Relaxed surfaces of Na3N12Ta8 (P-31m)

Miller indices refer to the conventional cell with roughly a = 5.2 Å, c = 10.8 Å. A slab's termination, or an adsorbate's site, needn't be the most stable one. Unless it was free, the lattice is the bulk crystal's, which may come from another functional.

A (0001) slab (24 N, 6 Na and 16 Ta atoms, net moment 3 μB), relaxed in r2SCAN with the first 16 atoms held:
46
Lattice="5.2597 0 0 0 9.1101 0 0 0 25.8629" pbc="T T F"
N 1.817 0 11.705
N 4.351 1.573 11.705
N 1.722 2.982 11.705
N 4.446 4.555 11.705
N 1.722 6.128 11.705
N 4.351 7.537 11.705
Ta 2.63 1.518 12.931
Ta 0 3.037 12.931
Ta 0 6.073 12.931
Ta 2.63 7.592 12.931
N 3.443 0 14.158
N 0.908 1.573 14.158
N 3.538 2.982 14.158
N 0.813 4.555 14.158
N 3.538 6.128 14.158
N 0.908 7.537 14.158
Na 2.612 1.314 7.605
Na 5.228 3.063 7.619
Na 5.231 6.26 7.602
N 4.323 1.582 9.165
N 1.702 2.973 9.156
N 4.414 4.58 9.164
N 1.647 6.115 9.21
N 4.29 7.546 9.217
N 1.761 9.104 9.217
Ta 3.579 0.01 10.309
Ta 0.82 1.465 10.314
Ta 3.445 3.091 10.306
Ta 0.943 4.536 10.303
Ta 3.456 6.01 10.264
Ta 0.852 7.67 10.28
Ta 1.687 0.009 15.525
Ta 4.381 1.451 15.546
Ta 4.418 7.65 15.54
Ta 1.77 3.04 15.593
Ta 4.368 4.575 15.634
Ta 1.76 6.062 15.578
N 0.872 1.587 16.655
N 3.515 3.045 16.656
N 0.859 4.556 16.673
N 3.486 6.069 16.711
N 0.886 7.567 16.704
N 3.457 9.106 16.694
Na 2.627 7.581 18.245
Na 5.235 0.238 18.265
Na 2.571 4.357 18.287

A (0001) slab (12 N, 3 Na and 8 Ta atoms), relaxed in r2SCAN with the first 8 atoms held:
23
Lattice="5.2597 0 0 -2.6299 4.5551 0 0 0 24.139" pbc="T T F"
Ta 3.576 0 10.308
Ta 0.842 1.458 10.308
Ta -1.788 3.097 10.308
N 1.817 0 11.705
N -0.908 1.573 11.705
N 1.722 2.982 11.705
Ta 2.63 1.518 12.931
Ta 0 3.037 12.931
Na 0 0 7.57
Na 2.63 1.518 7.581
Na 0 3.037 7.581
N 1.789 0 9.125
N -0.894 1.549 9.125
N 1.736 3.006 9.125
N 3.372 0 14.212
N 0.944 1.635 14.212
N -1.686 2.92 14.212
Ta 1.693 0 15.681
Ta -0.846 1.466 15.681
Ta 1.783 3.089 15.681
N 3.443 0 16.671
N 0.908 1.574 16.671
N -1.721 2.982 16.671
